Relaxed structures: AgSi3 on amorphous HfO2

The learned potential PET-MAD made the oxide and the electrode by melting and quenching. DFT then relaxed the atoms toward forces of 0.1 eV/Å.

A periodic stack of oxide and electrode (Ag21Hf42O84Si61), relaxed in r2SCAN:
208
Lattice="10.5 0 0 0 10.5 0 0 0 28.0918" pbc="T T T"
Hf 3.496 5.538 0.282
O 8.335 2.784 0.449
Hf 5.051 10.403 0.363
O 0.791 1.949 0.911
O 6.549 8.976 0.905
Hf 6.461 6.857 1.152
O 10.288 7.647 1.176
O 8.592 0.407 1.483
O 0.178 4.52 1.541
O 2.847 4.02 1.714
O 2.577 6.656 1.719
O 1.561 9.786 1.659
O 4.999 5.616 1.762
O 4.226 9.484 1.954
Hf 10.062 9.543 2.003
O 5.859 1.144 2.087
O 8.181 6.381 2.258
Hf 7.968 2.106 2.521
Hf 1.316 3.032 2.546
Hf 10.172 6.147 2.538
Hf 2.726 8.475 2.808
Hf 6.561 9.603 2.951
O 6.208 7.634 3.072
O 9.773 2.767 3.192
O 8.542 8.829 3.2
Hf 3.612 5.181 3.284
O 4.854 3.547 3.536
O 2.43 1.633 3.61
Hf 4.467 1.57 3.567
O 0.82 7.557 3.56
O 10.423 0.009 3.779
O 7.679 0.712 3.93
O 7.396 3.491 3.917
O 3.765 7.065 4.026
O 1.715 4.466 4.086
O 5.018 10.252 4.209
O 9.296 5.527 4.298
Hf 7.795 7.065 4.311
O 2.221 9.413 4.653
Hf 9.209 3.543 5.043
Hf 1.236 0.752 5.2
O 6.295 5.923 5.192
O 7.067 8.993 5.191
Hf 8.91 10.069 5.197
Hf 5.911 3.841 5.314
O 9.386 7.988 5.435
O 5.232 1.879 5.458
O 3.977 4.754 5.531
Hf 0.915 8.066 5.523
O 9.99 1.752 5.586
Hf 4.452 6.861 5.99
Hf 5.736 10.339 6.087
O 2.245 6.648 6.191
O 2.095 2.37 6.345
Hf 2.021 4.579 6.25
O 4.63 8.716 6.327
O 0.307 9.866 6.339
O 7.633 3.193 6.401
O 10.467 4.516 6.402
O 7.73 0.523 6.733
Si 7.795 1.976 7.594
Si 2.461 2.091 8.009
Si 10.075 5.03 8.039
Si 4.144 0.472 8.302
Si 5.983 6.451 8.319
Si 8.349 6.614 8.483
Ag 9.873 8.562 8.457
Si 2.981 4.328 8.822
Si 5.86 1.935 8.902
Si 5.268 4.294 8.927
Ag 1.544 6.519 8.854
Si 9.525 2.883 8.951
Ag 4.475 8.509 9.062
Si 0.703 1.32 9.382
Ag 1.826 9.45 9.369
Ag 7.298 9.014 9.548
Si 8.766 5.966 10.71
Ag 9.633 10.204 10.694
Ag 3.987 0.303 10.84
Ag 7.088 0.943 10.942
Si 6.126 3.369 10.903
Si 8.445 3.637 10.857
Ag 5.84 6.945 10.876
Si 2.108 4.24 10.976
Si 1.8 7.692 11.137
Si 1.97 1.877 11.362
Si 0.421 5.814 11.628
Si 3.846 7.384 12.299
Ag 1.311 9.858 12.399
Ag 6.362 9.291 12.491
Si 3.642 4.911 12.622
Si 7.881 7.088 12.591
Si 9.286 8.922 12.892
Si 8.983 2.812 12.97
Si 5.421 3.476 13.133
Ag 3.965 1.268 13.37
Si 0.756 2.133 13.407
Si 7.428 1.137 13.532
Si 3.702 9.193 13.824
Ag 7.786 4.826 13.977
Si 1.946 4.132 14.074
Si 10.455 5.405 14.114
Ag 5.94 6.89 14.258
Ag 2.997 6.605 14.653
Si 10.295 7.683 14.704
Si 8.803 10.252 14.807
Si 1.705 9.031 15.187
Si 0.645 0.681 15.325
Si 6.54 1.8 15.582
Si 4.251 1.8 15.921
Si 4.909 9.096 15.855
Si 2.962 3.699 16.063
Si 10.127 4.238 16.347
Si 6.979 10.098 16.409
Si 7.205 5.93 16.454
Si 7.909 3.468 16.552
Si 9.111 7.499 16.749
Si 5.155 7.055 16.981
Si 1.182 2.641 17.131
Ag 1.782 7.446 17.112
Ag 9.492 1.034 17.202
Ag 3.02 10.121 17.285
Si 3.563 5.427 17.547
Si 10.244 5.907 18.03
Si 4.2 1.761 18.317
Si 9.463 9.147 18.443
Si 6.986 4.663 18.588
Si 8.049 2.54 18.825
Si 7.2 9.679 18.761
Si 5.748 7.824 19.117
Si 4.691 4.213 19.208
Si 1.831 5.876 19.172
Si 6.205 1.218 19.317
Si 1.754 3.375 19.406
Ag 8.12 6.83 19.56
Si 2.951 0.303 19.818
Ag 10.362 1.637 19.761
Ag 9.44 4.328 19.847
Si 0.829 9.6 19.813
Si 4.446 6.314 20.408
Si 4.105 8.863 20.475
Si 2.056 7.626 20.833
O 5.685 1.488 20.972
Hf 3.854 2.652 21.227
O 8.056 10.133 21.583
O 10.378 5.004 21.921
O 5.154 8.945 21.871
O 2.69 4.34 22.045
O 4.781 6.309 22.047
O 7.415 6.62 22.034
Hf 0.922 3.319 22.218
Hf 6.33 0.096 22.312
Hf 9.86 10.348 22.33
O 2.53 1.889 22.647
O 10.007 1.863 22.614
O 5.049 3.653 22.869
O 1.313 9.914 22.893
Hf 8.972 5.86 22.976
O 9.703 8.22 23.058
Hf 6.098 7.494 23.229
Hf 3.731 5.227 23.486
O 7.099 1.436 23.646
O 8.335 3.982 23.575
Hf 1.213 7.999 23.645
O 4.763 0.399 23.818
Hf 2.797 0.341 23.942
O 2.034 6.188 24.041
O 6.823 9.285 23.998
Hf 6.52 3.281 24.089
O 9.445 0.136 24.346
O 0.701 3.402 24.276
O 2.918 8.822 24.498
O 4.759 6.801 24.618
O 7.681 6.893 24.582
Hf 9.504 2.236 24.662
O 10.063 6.033 24.682
Hf 8.797 8.706 25.005
O 3.202 4.148 25.118
Hf 6.237 0.434 25.435
O 0.342 8.502 25.426
Hf 1.172 4.997 25.514
O 5.276 2.341 25.612
O 6.743 4.55 25.647
O 2.342 1.089 25.748
O 7.784 2.067 25.884
O 9.483 3.913 26.083
Hf 8.467 5.759 26.202
Hf 3.777 7.957 26.169
O 7.803 9.933 26.304
Hf 3.458 2.699 26.514
O 4.929 9.661 26.504
O 10.292 1.609 26.686
O 2.354 6.48 26.776
O 8.903 7.636 26.78
O 1.782 3.752 27.169
O 10.476 5.697 27.247
Hf 6.619 3.41 27.284
O 2.255 8.999 27.27
Hf 0.46 7.741 27.352
Hf 8.611 0.75 27.557
O 6.408 1.172 27.618
Hf 1.534 0.364 27.733
O 4.678 3.863 27.708
O 4.819 6.989 27.693
Hf 10.348 3.516 27.886
O 7.348 5.332 27.935
O 10.203 9.832 27.912
O 3.442 1.167 28.087

A periodic stack of oxide and electrode (Ag21Hf42O84Si61), relaxed in r2SCAN:
208
Lattice="10.5 0 0 0 10.5 0 0 0 27.6973" pbc="T T T"
Hf 7.791 0.239 0.174
O 4.661 1.354 0.206
O 7.268 2.244 0.251
Hf 2.709 7.557 0.617
O 9.535 9.702 0.648
O 1.025 6.214 0.859
O 3.849 9.222 1.095
O 3.996 3.437 1.327
Hf 5.666 8.377 1.369
O 9.739 3.442 1.548
O 6.97 6.817 1.457
O 6.256 4.209 1.562
O 4.198 6.651 1.681
Hf 10.038 7.943 1.744
O 6.537 10.2 1.721
O 2.511 0.883 1.803
Hf 0.305 1.656 1.888
O 1.432 8.707 1.854
Hf 7.765 3.019 2.178
O 9.21 6.054 2.188
O 8.739 1.127 2.255
Hf 4.432 1.608 2.281
Hf 0.415 4.935 2.486
Hf 4.429 4.892 2.662
O 1.25 3.073 2.941
O 2.431 5.289 3.094
O 6.396 1.798 3.151
O 8.736 8.525 3.19
Hf 2.219 9.836 3.334
Hf 7.584 6.431 3.414
O 0.584 0.573 3.518
O 6.231 8.335 3.451
O 0.507 7.204 3.559
Hf 7.504 10.397 3.601
O 4.082 0.145 3.724
O 8.236 4.263 3.826
O 3.969 2.91 3.859
O 5.847 5.447 4.011
O 3.324 8.096 4.133
O 0.497 4.872 4.627
Hf 2.071 6.634 4.712
Hf 2.132 3.488 4.779
O 1.158 9.333 5.033
O 9.037 10.249 4.992
O 6.183 0.01 5.138
O 8.731 6.579 5.074
Hf 9.876 8.28 5.086
Hf 5.028 8.741 5.061
O 2.295 1.538 5.38
O 3.399 5.186 5.369
Hf 4.469 1.304 5.488
O 9.966 2.564 5.481
Hf 9.192 4.416 5.547
Hf 0.265 0.722 5.658
O 5.644 7.231 6.048
Hf 5.333 5.263 6.144
O 0.801 6.938 6.217
O 5.146 3.077 6.258
O 3.904 9.967 6.292
O 7.425 4.89 6.623
Si 2.025 3.68 7.612
Si 4.309 3.003 7.827
Si 10.159 9.181 7.815
Si 0.525 7.004 7.873
Si 3.796 9.675 7.994
Si 7.414 5.432 8.28
Ag 3.894 7.3 8.591
Ag 7.932 10.001 8.584
Si 1.641 10.251 8.647
Si 5.593 0.491 8.707
Si 9.118 1.703 8.733
Si 0.961 1.997 8.842
Si 5.058 5.157 8.861
Ag 9.792 5.268 9.137
Si 1.995 5.619 9.059
Si 7.404 7.664 9.41
Si 7.909 3.482 9.644
Ag 5.53 2.827 9.918
Ag 9.818 8.339 10.319
Ag 5.455 7.618 10.996
Si 1.65 9.691 10.959
Si 5.484 0.511 11.082
Si 1.138 1.506 11.187
Si 9.275 1.699 11.218
Ag 1.181 4.741 11.282
Ag 4.331 4.956 11.309
Ag 2.559 7.208 11.275
Si 9.149 4.066 11.554
Si 8.002 7.412 11.796
Si 3.871 9.576 11.967
Si 4.676 2.579 12.241
Si 7.476 0.589 12.367
Si 2.422 2.761 12.726
Ag 0.398 8.514 12.862
Si 7.784 5.383 13.01
Si 5.47 5.447 13.495
Si 4.757 7.695 13.516
Si 8.082 9.089 13.471
Ag 0.154 3.844 13.705
Ag 2.676 5.266 13.716
Si 6.231 1.935 13.844
Ag 9.822 0.78 13.9
Si 3.1 10.23 14.146
Si 2.53 7.903 14.379
Si 1.603 1.514 14.51
Ag 0.274 6.439 14.76
Si 6.282 8.862 15.043
Si 8.722 5.003 15.194
Si 5.137 0.408 15.314
Ag 9.74 8.928 15.38
Si 7.276 3.051 15.584
Si 5.646 4.75 15.83
Ag 7.944 0.562 16.248
Ag 9.705 2.736 16.198
Ag 1.431 4.347 16.191
Si 2.938 7.71 16.694
Ag 5.4 7.362 16.854
Ag 1.557 1.52 17.006
Si 3.684 4.366 17.05
Si 7.48 5.896 17.077
Si 0.663 7.301 17.119
Ag 7.834 8.453 17.406
Si 0.395 9.715 17.468
Si 4.726 0.655 17.704
Si 2.84 9.748 17.758
Si 0.298 3.496 18.508
Si 3.986 2.649 18.63
Si 4.098 6.091 18.599
Si 8.111 0.417 18.721
Si 7.308 4.589 19.046
Si 0.313 5.924 18.962
Si 8.758 2.682 19.305
Si 9.995 9.675 19.658
Si 5.963 10.407 19.667
Si 1.983 2.358 19.823
Si 5.129 4.322 19.812
Si 2.303 6.728 19.896
Si 5.252 8.1 19.902
Si 2.936 9.002 19.967
Si 7.3 6.823 20.101
Si 9.561 7.434 20.295
Si 1.427 0.141 20.484
O 8.736 2.708 21.074
Hf 8.075 0.535 21.38
O 1.912 2.894 21.416
O 2.631 6.098 21.499
O 5.071 4.323 21.58
O 4.911 7.89 21.673
O 7.058 6.488 21.846
Hf 8.405 4.832 21.861
O 9.924 7.222 22.005
Hf 0.096 2.433 22.13
O 10.366 4.502 22.144
O 8.48 9.256 22.141
O 1.271 0.46 22.216
O 4.214 1.349 22.234
Hf 5.09 10.001 22.179
Hf 4.507 6.118 22.566
O 6.619 1.094 22.921
Hf 1.072 6.093 22.865
O 7.447 3.574 23.023
Hf 10.429 9.472 23.016
Hf 5.442 2.866 23.06
O 9.354 0.986 23.223
O 1.476 8.073 23.245
Hf 7.856 7.72 23.427
Hf 2.695 1.145 23.623
O 3.509 9.847 23.642
O 8.56 5.762 23.727
O 6.331 9.1 23.686
O 3.028 5.504 23.889
O 1.021 2.533 24.013
O 3.693 2.924 23.976
O 5.617 5.13 24.049
O 4.359 7.547 24.466
O 9.193 8.819 24.549
O 0.76 5.217 24.636
Hf 7.78 1.322 24.657
O 0.94 10.198 24.787
Hf 7.593 4.468 24.965
Hf 2.527 8.479 25.029
O 6.29 2.739 25.107
Hf 2.372 3.923 25.098
O 8.953 2.909 25.22
O 7.016 7.209 25.287
O 0.637 7.546 25.575
Hf 5.769 8.966 25.642
Hf 4.669 5.978 25.744
O 2.475 1.624 25.786
Hf 0.234 1.978 25.888
O 6.708 0.245 25.977
O 3.956 9.681 26.117
O 9.187 0.559 26.164
O 3.913 4.191 26.393
O 8.827 5.285 26.443
Hf 10.255 9.199 26.367
Hf 0.238 5.828 26.529
O 2.805 6.708 26.467
O 0.904 3.778 26.616
O 6.358 4.996 26.652
O 1.747 9.131 27.049
O 5.256 7.382 27.119
Hf 7.527 6.706 27.222
Hf 2.868 0.4 27.425
O 9.481 7.444 27.443
O 7.081 8.821 27.42
Hf 5.455 3.259 27.505
O 0.814 1.161 27.661

A periodic stack of oxide and electrode (Ag21Hf42O84Si61), relaxed in r2SCAN:
208
Lattice="10.5 0 0 0 10.5 0 0 0 28.0786" pbc="T T T"
Hf 3.459 6.798 -0.001
Hf 2.64 9.985 0.025
O 1.193 0.832 0.431
O 7.973 3.007 0.523
Hf 1.339 4.503 0.52
Hf 6.11 9.556 0.764
O 10.084 5.875 0.944
O 7.424 5.566 0.988
O 10.493 3.122 1.194
O 4.915 2.849 1.298
O 7.551 8.059 1.257
O 4.727 6.204 1.544
O 3.92 0.281 1.625
O 2.123 6.218 1.585
Hf 0.528 7.725 1.561
Hf 6.722 1.92 1.704
O 9.985 9.492 1.749
Hf 8.909 4.329 1.831
Hf 10.393 1.132 1.899
O 2.218 8.905 1.879
O 7.47 0.038 2.037
O 2.618 3.809 2.078
Hf 6.501 6.745 2.429
O 5.368 8.606 2.449
O 1.572 1.263 2.873
Hf 3.627 2.135 2.851
O 8.516 2.407 2.944
Hf 3.525 5.424 3.067
Hf 3.617 9.334 3.256
Hf 8.53 9.432 3.28
O 5.622 1.484 3.377
O 10.21 4.795 3.416
O 7.548 5.059 3.382
O 0.003 7.474 3.571
O 9.925 0.365 3.919
O 7.825 7.653 3.899
O 3.285 7.356 3.963
O 4.498 3.763 4.08
O 5.412 6.127 4.113
O 3.556 0.608 4.356
O 1.847 9.298 4.546
Hf 9.028 6.115 4.571
O 2.211 2.731 4.724
O 7.54 0.043 4.785
Hf 1.383 0.738 4.838
O 2.29 5.278 4.774
Hf 8.621 1.88 5.035
Hf 6.449 4.407 5.069
Hf 1.516 7.376 5.095
O 5.044 9.144 5.144
Hf 5.539 0.664 5.247
Hf 0.518 4.024 5.154
O 8.844 3.961 5.349
O 6.67 2.482 5.505
O 0.037 2.08 5.636
Hf 4.848 7.274 5.722
O 0.063 6.044 5.824
Hf 3.431 3.769 6.042
O 7.463 5.972 6.088
O 4.961 5.039 6.345
O 4.176 1.903 6.477
O 3.028 7.363 6.623
O 1.587 3.993 6.949
Ag 8.328 9.522 6.955
Ag 0.517 9.189 7.308
Si 7.621 6.055 7.808
Si 6.456 0.502 8.102
Si 4.279 1.494 8.137
Si 8.435 1.773 8.075
Si 2.643 7.765 8.248
Ag 0.468 1.174 8.312
Si 5.718 7.314 8.353
Si 9.201 7.633 8.42
Si 1.417 4.193 8.619
Si 0.748 6.492 8.857
Si 2.799 10.123 8.888
Si 8.01 3.983 9.029
Si 3.745 3.761 9.242
Si 6.295 9.21 9.594
Si 4.12 6.198 9.685
Ag 10.259 3.088 10.106
Si 6.036 3.462 10.234
Si 8.304 8.381 10.483
Si 1.052 10.431 10.543
Ag 8.764 0.707 10.61
Si 4.413 9.977 10.709
Si 0.605 6.689 11.173
Si 8.981 4.923 11.313
Si 5.299 1.531 11.396
Si 3.38 2.865 11.434
Si 5.675 5.331 11.561
Si 2.962 6.74 11.683
Si 10.28 8.83 11.738
Si 1.328 1.864 11.788
Si 7.546 6.678 11.898
Ag 0.599 4.438 12.608
Si 3.611 8.873 12.649
Si 3.619 4.759 12.813
Si 8.511 1.294 13.101
Si 8.299 3.647 13.31
Si 6.232 0.81 13.419
Ag 1.294 9.842 13.647
Si 5.701 9.071 13.809
Ag 3.47 0.915 13.925
Si 5.972 4.387 13.865
Si 7.501 7.543 14.09
Ag 10.181 7.697 14.088
Ag 0.948 2.191 14.238
Si 2.216 4.474 14.706
Si 9.674 0.362 14.99
Si 5.416 2.399 15.027
Si 9.57 4.016 15.284
Ag 3.391 8.641 15.337
Si 6.213 6.103 15.452
Si 1.85 6.622 15.653
Si 3.177 2.646 15.978
Ag 8.578 8.845 15.976
Ag 5.69 10.059 16.069
Ag 1.794 0.531 16.385
Ag 9.891 6.247 16.412
Si 9.299 2.077 16.584
Si 4.152 6.362 16.61
Si 6.985 2.7 16.785
Si 7.735 5.014 16.884
Si 3.819 4.201 17.625
Si 7.46 9.7 17.945
Si 1.933 6.527 18.118
Si 1.699 9.26 18.103
Si 4.99 10.176 18.363
Ag 8.221 7.184 18.509
Ag 3.845 7.98 18.713
Si 5.749 3.192 18.768
Si 9.343 2.467 18.953
Ag 5.713 5.902 18.977
Si 0.068 7.74 19.03
Ag 1.971 4.278 19.191
Si 7.894 4.378 19.289
Ag 2.192 1.083 19.389
Si 8.674 0.334 19.604
Si 6.203 8.393 19.565
Si 4.925 1.353 20.027
Ag 10.052 5.484 20.137
Si 0.299 9.78 20.182
Si 0.613 2.73 20.471
Si 6.683 10.358 20.777
O 3.577 4.563 21.374
O 3.567 7.834 21.648
O 6.383 6.376 21.685
O 0.558 9.703 21.867
O 6.898 2.842 21.99
O 0.941 6.326 22.008
O 8.818 7.807 22.134
Hf 4.632 2.933 22.238
Hf 7.577 4.722 22.216
Hf 4.417 6.16 22.241
Hf 1.643 4.534 22.475
O 6.87 10.123 22.454
Hf 0.897 1.125 22.78
O 9.469 4.438 22.753
O 2.736 2.632 22.893
Hf 7.074 7.957 22.881
O 2.79 0.17 23.007
Hf 0.075 7.822 22.976
O 9.431 1.269 23.14
O 5.529 4.543 23.327
Hf 3.381 8.852 23.329
Hf 7.492 1.479 23.41
O 5.219 1.668 23.683
O 3.036 5.587 23.667
O 5.07 7.547 23.78
O 7.623 5.935 23.93
O 1.794 8.181 24.172
O 1.049 4.233 24.411
O 7.722 3.318 24.608
O 10.272 6.629 24.644
Hf 3.506 1.264 24.701
O 1.394 1.466 24.737
O 9.947 9.182 24.694
Hf 9.581 4.706 24.767
O 7.176 8.585 24.76
O 4.271 9.781 24.982
Hf 6.416 4.831 25.228
O 7.469 0.798 25.32
O 3.801 3.319 25.401
Hf 2.601 4.962 25.556
Hf 5.324 8.231 25.775
O 3.567 6.907 26.023
Hf 0.771 7.966 25.998
Hf 8.528 9.634 25.961
O 9.789 3.001 26.113
O 8.29 5.18 26.364
O 1.39 9.947 26.431
O 6.101 6.425 26.515
Hf 0.658 1.519 26.599
Hf 7.934 2.338 26.648
O 6.07 3.36 26.652
O 1.215 5.784 26.826
O 3.548 1.058 26.852
O 9.482 8.032 27.069
O 6.907 8.822 27.11
O 9.273 0.709 27.152
O 1.858 3.1 27.214
Hf 4.253 2.889 27.43
Hf 7.896 6.78 27.55
O 3.517 4.822 27.629
O 4.417 8.693 27.785
O 1.741 8.021 27.855
O 6.336 0.939 28.053

A periodic stack of oxide and electrode (Ag21Hf42O84Si61), relaxed in r2SCAN:
208
Lattice="10.5 0 0 0 10.5 0 0 0 27.5596" pbc="T T T"
Hf 0.319 2.402 0.021
O 9.901 0.23 0.051
Hf 6.01 4.201 0.121
O 5.146 0.098 0.223
O 9.341 8.146 0.223
Hf 3.704 1.683 0.325
Hf 3.604 6.911 0.383
O 1.766 1.034 0.806
Hf 7.66 6.965 0.751
O 9.069 2.735 1.055
O 9.443 5.856 1.203
O 7.53 9.961 1.212
O 1.854 6.235 1.269
O 4.338 5.299 1.438
O 3.454 8.722 1.36
O 5.753 2.556 1.458
O 5.736 7.505 1.504
O 0.899 9.177 1.722
Hf 7.594 1.587 1.825
O 3.294 3.111 1.84
O 7.053 5.153 1.754
Hf 5.406 9.567 1.894
Hf 9.446 9.251 2.139
O 0.721 3.243 2.154
O 3.841 0.657 2.295
Hf 9.3 4.311 2.441
Hf 2.437 4.833 2.576
O 8.152 7.717 2.684
Hf 2.412 9.823 2.893
O 9.033 0.519 2.99
Hf 5.577 5.776 3.081
O 6.191 0.701 3.18
O 7.876 2.972 3.206
Hf 4.578 2.408 3.266
O 0.442 4.921 3.709
O 3.636 6.192 3.672
O 4.686 9.204 3.817
O 1.344 0.676 3.933
O 5.706 3.983 4.04
Hf 1.037 2.583 4.14
O 9.897 8.831 4.137
O 2.932 3.559 4.271
O 8.485 5.215 4.335
O 2.249 8.479 4.395
O 6.096 7.033 4.556
Hf 8.092 7.496 4.669
O 9.675 2.372 4.884
Hf 9.173 0.353 5.002
O 4.288 1.353 5.026
Hf 7.532 3.409 5.197
Hf 4.005 7.73 5.162
O 7.607 9.377 5.184
Hf 5.88 10.488 5.157
O 7.42 1.386 5.485
Hf 10.252 5.087 5.638
Hf 0.752 8.086 5.691
O 1.511 6.137 5.82
O 1.046 3.574 5.97
O 9.538 7 6.011
O 4.205 6.074 6.323
O 0.017 10.005 6.34
Hf 2.85 4.439 6.413
O 4.79 9.232 6.403
Si 3.943 1.833 6.675
O 8.71 4.243 6.819
Si 5.637 3.461 7.152
Si 5.435 5.856 7.518
Si 4.971 10.356 7.804
Si 2.136 8.111 7.941
Si 0.371 9.789 8.026
Ag 1.783 1.69 8.079
Ag 6.806 7.784 8.42
Ag 7.364 0.285 8.512
Si 8.497 4.343 8.528
Si 1.721 4.312 8.856
Si 6.71 2.888 9.129
Si 8.993 8.795 9.095
Si 9.738 0.971 9.225
Ag 4.224 4.389 9.22
Si 1.045 6.549 9.323
Ag 3.024 9.991 9.261
Ag 4.2 7.323 9.389
Si 9.117 6.441 9.537
Si 10.303 3.169 9.57
Ag 5.489 9.827 10.537
Ag 6.41 5.809 10.555
Si 9.885 9.905 11.03
Ag 3.526 1.416 11.106
Ag 7.482 1.501 11.133
Si 2.305 3.811 11.178
Ag 5.527 3.38 11.437
Si 1.791 9.613 11.368
Si 1.823 7.222 11.454
Si 10.341 3.829 11.847
Ag 3.833 5.664 11.852
Si 8.733 6.169 11.895
Si 5.207 7.716 11.865
Ag 0.946 1.484 12.104
Si 7.893 3.945 12.306
Si 8.03 10.068 12.592
Si 7.245 7.838 12.981
Ag 5.61 1.132 13.094
Si 0.206 6.945 13.123
Ag 3.552 3.161 13.336
Ag 4.542 9.225 13.71
Si 2.073 9.974 13.766
Si 0.508 3.063 14.131
Ag 2.944 6.953 14.06
Si 0.083 8.926 14.388
Si 7.639 3.917 14.626
Si 8.74 0.001 14.774
Si 0.576 5.336 14.857
Si 2.018 1.448 15.137
Si 9.126 2.223 15.236
Si 3.835 4.758 15.213
Si 7.174 7.194 15.264
Si 5.104 0.389 15.509
Si 8.951 5.583 15.701
Si 5.995 5.194 15.79
Si 4.097 2.436 15.983
Ag 4.584 7.637 16.268
Ag 1.815 8.347 16.261
Ag 9.391 8.097 16.478
Si 7.082 10.402 16.549
Si 2.03 4.917 16.72
Si 3.746 9.866 17.22
Si 1.684 0.564 17.341
Si 6.963 8.266 17.412
Si 9.522 2.636 17.472
Si 1.28 2.87 17.853
Si 8.699 4.758 17.864
Si 6.366 4.821 18.081
Si 10.334 9.714 18.107
Si 5.006 2.897 18.211
Si 6.43 1.073 18.654
Si 8.766 0.887 18.791
Si 2.065 6.153 18.806
Ag 4.3 7.187 19.091
Si 0.212 7.699 19.273
Si 4.77 10.053 19.36
Si 9.106 6.025 19.773
Si 1.409 4.047 19.856
Si 6.679 6.274 19.931
Si 6.665 8.582 19.87
Si 3.51 3.098 20.021
O 9.467 1.171 20.324
Si 2.963 0.72 20.544
O 0.662 8.304 20.879
Hf 0.314 10.308 21.124
O 4.349 3.845 21.345
O 6.25 5.774 21.521
O 7.655 3.438 21.67
O 6.793 8.82 21.664
Hf 8.007 1.575 21.783
O 6.078 0.967 21.936
O 4.125 7.839 21.906
Hf 4.237 5.912 22.098
Hf 0.535 6.616 22.118
O 3.546 0.421 22.198
O 2.249 5.43 22.169
O 9.118 10.132 22.362
O 9.09 7.12 22.46
Hf 5.014 9.475 22.522
Hf 4.665 2.248 22.587
Hf 1.238 3.508 22.569
Hf 8.027 5.176 22.609
O 10.271 2.169 22.673
O 10.137 4.858 22.907
O 1.095 0.007 22.979
Hf 8.014 8.524 23.284
O 2.791 2.455 23.596
O 1.192 7.566 23.657
O 7.972 1.452 23.819
O 7.149 6.611 23.894
O 5.271 3.524 24.013
Hf 9.93 0.742 24.144
O 4.151 6.159 24.121
O 6.112 8.898 24.203
O 3.531 9.155 24.199
Hf 2.627 0.459 24.261
O 8.042 4.085 24.347
O 4.864 0.868 24.357
O 1.432 4.259 24.509
Hf 2.646 7.403 24.908
O 8.995 9.469 24.872
Hf 6.717 2.442 25.09
Hf 9.95 4.342 25.105
O 0.943 0.172 25.431
Hf 3.303 4.06 25.484
Hf 5.971 6.753 25.46
O 9.991 2.275 25.633
O 9.906 6.268 25.589
Hf 5.145 9.917 25.833
O 6.926 0.535 26.047
O 3.198 0.158 26.338
O 2.44 5.823 26.308
O 4.367 7.931 26.267
O 4.795 5.319 26.445
O 4.8 2.801 26.509
O 6.87 8.294 26.649
O 2.315 2.862 26.738
O 1.656 8.032 26.681
Hf 8.286 9.749 26.724
O 7.36 3.142 26.776
O 7.154 5.778 26.793
O 0.169 4.349 27.072
Hf 0.331 6.377 27.301
Hf 1.328 9.921 27.27
